Relaxed structures: Fm-3m YB12(100) on P4/mmm TlAlF4(001)

1 cell of YB12(100) on 2 of TlAlF4(001), with [01-1] along [110]; the film is strained by −3.2% and −3.2% in the plane and +2.1% along its normal. The learned potential PET-MAD placed the film on the substrate, for up to three pairs of terminations. DFT then relaxed up to 6 Å on each side of the interface, with the rest of the substrate held and the rest of the film rigid, and the same atoms of each slab alone.

The interface (6 Al, 36 B, 24 F, 6 Tl and 3 Y atoms), relaxed in r2SCAN+rVV10:
75
Lattice="3.623 3.623 0 -3.623 3.623 0 0 0 43.2" pbc="T T F"
Tl -3.619 3.625 6.624
F 1.804 1.823 7.513
F 1.816 5.413 7.514
F 0.002 1.495 9.287
Al -1.81 1.812 9.278
F -1.52 3.623 9.277
F 1.514 3.623 9.312
Al -1.81 5.435 9.278
F 0.002 5.756 9.27
F -1.814 1.827 11.045
F -1.799 5.423 11.044
Tl 0 0 12.414
Tl 0 3.623 12.414
F -1.812 1.812 13.774
F 1.811 1.812 13.774
Al -1.812 1.812 15.546
F 0 1.812 15.546
Al 1.811 1.812 15.546
F -1.812 3.623 15.546
F 1.812 3.623 15.546
F 0 5.434 15.546
F -1.812 1.812 17.318
F 1.811 1.812 17.318
Tl 0 0 18.677
Tl 0 3.623 18.677
F 1.862 1.986 20.04
F 1.787 5.3 20.035
F -2.107 3.651 21.586
F -0.013 2.144 21.743
Al -1.825 1.843 21.787
Al 1.797 1.835 21.795
F -0.015 5.158 21.835
F 2.061 3.651 21.969
F -1.804 2.025 23.534
F -1.894 5.303 23.549
Tl 0.039 3.636 24.346
B 2.792 3.639 26.544
B 1.39 4.454 26.544
B 0.562 0.845 26.582
B -0.832 1.676 26.555
B -1.734 4.469 27.492
B 0.093 4.471 27.509
B -0.819 3.031 27.645
B -0.822 5.911 27.628
B 1.602 2.069 28.927
B -2.026 3.253 28.93
B 0.381 3.255 28.936
B 0.378 5.688 28.928
Y -0.823 0.852 29.111
B -2.143 4.473 30.194
B 0.498 4.472 30.198
B -0.823 3.348 30.299
B -0.822 5.591 30.298
B 0.325 0.848 31.462
B -0.822 2.154 31.513
B 2.802 3.165 31.505
B 1.655 4.469 31.46
B -2.019 2.058 32.779
B 0.375 2.06 32.78
B -3.201 3.269 32.76
B 1.558 3.268 32.761
Y -0.821 4.468 32.778
B 2.801 3.252 34.001
B 0.439 0.833 34.052
B -0.822 2.028 34.099
B 1.542 4.456 34.054
B -0.822 5.7 35.192
B -2.054 4.456 35.32
B 0.412 4.455 35.323
B -0.82 3.121 35.409
B -2.197 3.202 36.443
B 0.556 3.193 36.44
Y -0.823 0.857 36.481
B 1.844 2.042 36.627
B 0.135 5.669 36.624

The strained slab of Fm-3m YB12(100) alone (36 B and 3 Y atoms), relaxed in r2SCAN+rVV10:
39
Lattice="3.623 3.623 0 -3.623 3.623 0 0 0 24" pbc="T T F"
B 2.804 3.674 6.95
B 0.569 0.882 6.987
B -0.819 1.714 6.951
B 1.416 4.505 6.986
B -1.73 4.506 7.89
B 0.091 4.506 7.889
B -0.819 3.067 8.029
B -0.819 5.946 8.034
B 1.601 2.098 9.327
B -2.019 3.289 9.326
B 0.381 3.288 9.326
B 0.384 5.721 9.326
Y -0.819 0.885 9.514
B -2.139 4.505 10.595
B 0.502 4.505 10.594
B -0.819 3.382 10.695
B -0.818 5.624 10.696
B 0.328 0.88 11.86
B -0.819 2.186 11.91
B 2.805 3.197 11.903
B 1.658 4.501 11.858
B -2.016 2.09 13.177
B 0.378 2.092 13.177
B -3.198 3.301 13.157
B 1.561 3.3 13.159
Y -0.818 4.5 13.175
B 0.442 0.865 14.45
B 2.805 3.284 14.399
B -0.819 2.06 14.496
B 1.545 4.488 14.452
B -0.819 5.732 15.59
B -2.051 4.488 15.717
B 0.415 4.487 15.721
B -0.817 3.153 15.807
B -2.194 3.234 16.841
B 0.559 3.225 16.837
Y -0.82 0.889 16.879
B 1.847 2.074 17.025
B 0.139 5.701 17.022

The interface (6 Al, 36 B, 24 F, 6 Tl and 3 Y atoms), relaxed in r2SCAN+rVV10:
75
Lattice="3.623 3.623 0 -3.623 3.623 0 0 0 43.2" pbc="T T F"
Tl -3.619 3.625 6.641
F 1.804 1.823 7.53
F 1.816 5.413 7.531
F 0.002 1.495 9.304
Al -1.81 1.812 9.296
F -1.52 3.623 9.294
F 1.514 3.623 9.329
Al -1.81 5.435 9.295
F 0.002 5.756 9.287
F -1.814 1.827 11.062
F -1.799 5.423 11.062
Tl 0 0 12.432
Tl 0 3.623 12.432
F -1.812 1.812 13.791
F 1.811 1.812 13.791
Al -1.812 1.812 15.563
F 0 1.812 15.563
Al 1.811 1.812 15.563
F -1.812 3.623 15.563
F 1.812 3.623 15.563
F 0 5.434 15.563
F -1.812 1.812 17.335
F 1.811 1.812 17.335
Tl 0 0 18.695
Tl 0 3.623 18.695
F 1.566 1.814 20.078
F -1.594 1.859 20.073
F -0.02 5.767 21.514
Al -1.85 1.878 21.814
Al 1.813 1.883 21.823
F -1.554 3.697 21.845
F 1.515 3.694 21.784
F -0.018 1.647 22.104
F 1.513 5.542 23.552
F -1.556 5.601 23.569
Tl -0.061 3.272 24.38
B -1.073 1.207 26.521
B 0.738 1.207 26.518
Y -0.172 6.044 26.557
B -1.616 3.787 26.821
B 1.277 3.783 26.817
B -0.171 3.809 27.698
B -1.409 2.436 27.782
B 1.063 2.437 27.794
B -0.17 1.205 27.959
B -0.167 4.879 29.022
B 2.202 2.446 29.066
B 1.084 6.067 29.065
B 3.456 3.665 29.157
B -1.355 4.828 30.339
B 1.021 4.83 30.34
Y -0.168 2.424 30.361
B -2.527 3.632 30.363
B 2.193 3.634 30.363
B 2.149 2.424 31.623
B 1.138 6.049 31.624
B 3.453 3.572 31.667
B -0.167 4.901 31.674
B -1.284 2.426 32.825
B 0.951 2.424 32.826
B -0.168 1.106 32.909
B -0.167 3.743 32.912
Y -0.166 6.046 34.03
B 1.039 1.22 34.181
B -1.377 3.625 34.184
B 1.043 3.629 34.183
B 2.249 4.845 34.182
B -1.608 2.426 35.468
B 1.272 2.426 35.461
B -0.167 1.511 35.615
B -0.166 3.34 35.617
B -0.168 0.202 36.543
B -1.001 6.043 36.522
B 0.661 6.045 36.523
B -0.17 4.646 36.555

The strained slab of Fm-3m YB12(100) alone (36 B and 3 Y atoms), relaxed in r2SCAN+rVV10:
39
Lattice="3.623 3.623 0 -3.623 3.623 0 0 0 24" pbc="T T F"
B -1.104 3.666 6.962
B 0.745 3.665 6.962
Y -0.179 6.081 7.128
B -2.376 4.749 7.249
B 2.017 4.748 7.25
B -0.179 1.098 8.162
B -1.419 2.457 8.253
B 1.06 2.457 8.254
B -0.179 3.686 8.404
B 2.19 2.456 9.536
B 3.444 3.654 9.497
B 1.075 6.079 9.535
B -0.179 4.859 9.605
Y -0.179 2.477 10.841
B -2.609 3.691 10.808
B 2.25 3.691 10.808
B -1.431 4.887 10.831
B 1.073 4.888 10.831
B 2.138 2.475 12.098
B 3.442 3.623 12.142
B -0.178 4.952 12.149
B 1.127 6.1 12.098
B -1.296 2.477 13.3
B 0.94 2.475 13.301
B -0.179 1.157 13.384
B -0.178 3.794 13.387
Y -0.178 6.097 14.505
B 1.027 1.271 14.656
B -1.388 3.676 14.659
B 1.031 3.679 14.658
B 2.237 4.896 14.657
B -1.619 2.477 15.943
B 1.26 2.477 15.936
B -0.178 1.562 16.09
B -0.178 3.391 16.092
B -0.179 0.253 17.017
B -0.181 4.697 17.03
B -1.013 6.094 16.997
B 0.65 6.096 16.998
